Relaxed crystal structures

Rb2BiTaO6 (Fm-3m), relaxed in HSE06:
{"group": "Fm-3m", "cell": {"a": 8.202}, "sites": [["Rb", "8c", 0.25, 0.25, 0.25], ["Ta", "4a", 0, 0, 0], ["Bi", "4b", 0.5, 0.5, 0.5], ["O", "24e", 0.2431, 0, 0]]}

LiAc2TaO6 (P21/c), relaxed in HSE06:
{"group": "P2_1/n", "cell": {"a": 5.746, "b": 5.805, "c": 8.094, "beta": 89.99}, "sites": [["Ac", "4e", 0.9936, 0.0383, 0.2487], ["Li", "2c", 0.5, 0, 0.5], ["Ta", "2b", 0.5, 0, 0], ["O", "4e", 0.0765, 0.4776, 0.2616], ["O", "4e", 0.6968, 0.2756, 0.0429], ["O", "4e", 0.2249, 0.1987, 0.9617]]}

K3Ac2Ta3O12 (R-3), relaxed in HSE06:
{"group": "R-3", "cell": {"a": 5.94, "c": 27.986}, "sites": [["K", "3a", 0, 0, 0], ["K", "6c", 0, 0, 0.1238], ["Ac", "6c", 0, 0, 0.3735], ["Ta", "6c", 0, 0, 0.2474], ["Ta", "3b", 0, 0, 0.5], ["O", "18f", 0.3923, 0.104, 0.0441], ["O", "18f", 0.4618, 0.4748, 0.1257]]}

Na3Ac2Ta3O12 (R-3), relaxed in HSE06:
{"group": "R-3", "cell": {"a": 5.723, "c": 27.711}, "sites": [["Na", "3a", 0, 0, 0], ["Na", "6c", 0, 0, 0.1121], ["Ac", "6c", 0, 0, 0.3725], ["Ta", "6c", 0, 0, 0.2466], ["Ta", "3b", 0, 0, 0.5], ["O", "18f", 0.3663, 0.1141, 0.0446], ["O", "18f", 0.4326, 0.4467, 0.1247]]}

Sr2InTaO6 (Fm-3m), relaxed in HSE06:
{"group": "Fm-3m", "cell": {"a": 8.166}, "sites": [["Sr", "8c", 0.25, 0.25, 0.25], ["Ta", "4a", 0, 0, 0], ["In", "4b", 0.5, 0.5, 0.5], ["O", "24e", 0.2409, 0, 0]]}

K3Ac2Ta3O12 (R3), relaxed in HSE06:
{"group": "R3", "cell": {"a": 5.849, "c": 30.259}, "sites": [["Ac", "3a", 0, 0, 0], ["K", "3a", 0, 0, 0.132], ["K", "3a", 0, 0, 0.8757], ["Ac", "3a", 0, 0, 0.3964], ["K", "3a", 0, 0, 0.6194], ["Ta", "3a", 0, 0, 0.249], ["Ta", "3a", 0, 0, 0.5076], ["Ta", "3a", 0, 0, 0.7582], ["O", "9b", 0.3673, 0.1073, 0.0524], ["O", "9b", 0.6437, 0.8526, 0.9482], ["O", "9b", 0.4706, 0.4802, 0.1267], ["O", "9b", 0.5188, 0.5113, 0.8712]]}

Rb3Ac2Ta3O12 (R3), relaxed in HSE06:
{"group": "R3", "cell": {"a": 5.915, "c": 30.292}, "sites": [["Ac", "3a", 0, 0, 0], ["Rb", "3a", 0, 0, 0.1302], ["Rb", "3a", 0, 0, 0.8742], ["Ac", "3a", 0, 0, 0.3963], ["Rb", "3a", 0, 0, 0.6241], ["Ta", "3a", 0, 0, 0.2494], ["Ta", "3a", 0, 0, 0.5078], ["Ta", "3a", 0, 0, 0.7569], ["O", "9b", 0.3709, 0.1083, 0.051], ["O", "9b", 0.6409, 0.8271, 0.9485], ["O", "9b", 0.4774, 0.4866, 0.1255], ["O", "9b", 0.5109, 0.5001, 0.8712]]}

Sr4Ta2O9 (P321), relaxed in HSE06:
{"group": "P321", "cell": {"a": 5.786, "c": 7.763}, "sites": [["Sr", "1a", 0, 0, 0], ["Sr", "1b", 0, 0, 0.5], ["Sr", "2d", "1/3", "2/3", 0.2409], ["Ta", "2d", "1/3", "2/3", 0.6693], ["O", "6g", 0.3506, 0.0998, 0.2111], ["O", "3f", 0.5574, 0, 0.5]]}

Sr4Ta2O9 (P-3m1), relaxed in HSE06:
{"group": "P-3m1", "cell": {"a": 5.771, "c": 7.936}, "sites": [["Sr", "1a", 0, 0, 0], ["Sr", "1b", 0, 0, 0.5], ["Sr", "2d", "1/3", "2/3", 0.2487], ["Ta", "2d", "1/3", "2/3", 0.6682], ["O", "6i", 0.3404, 0.1702, 0.2154], ["O", "3f", 0.5, 0, 0.5]]}
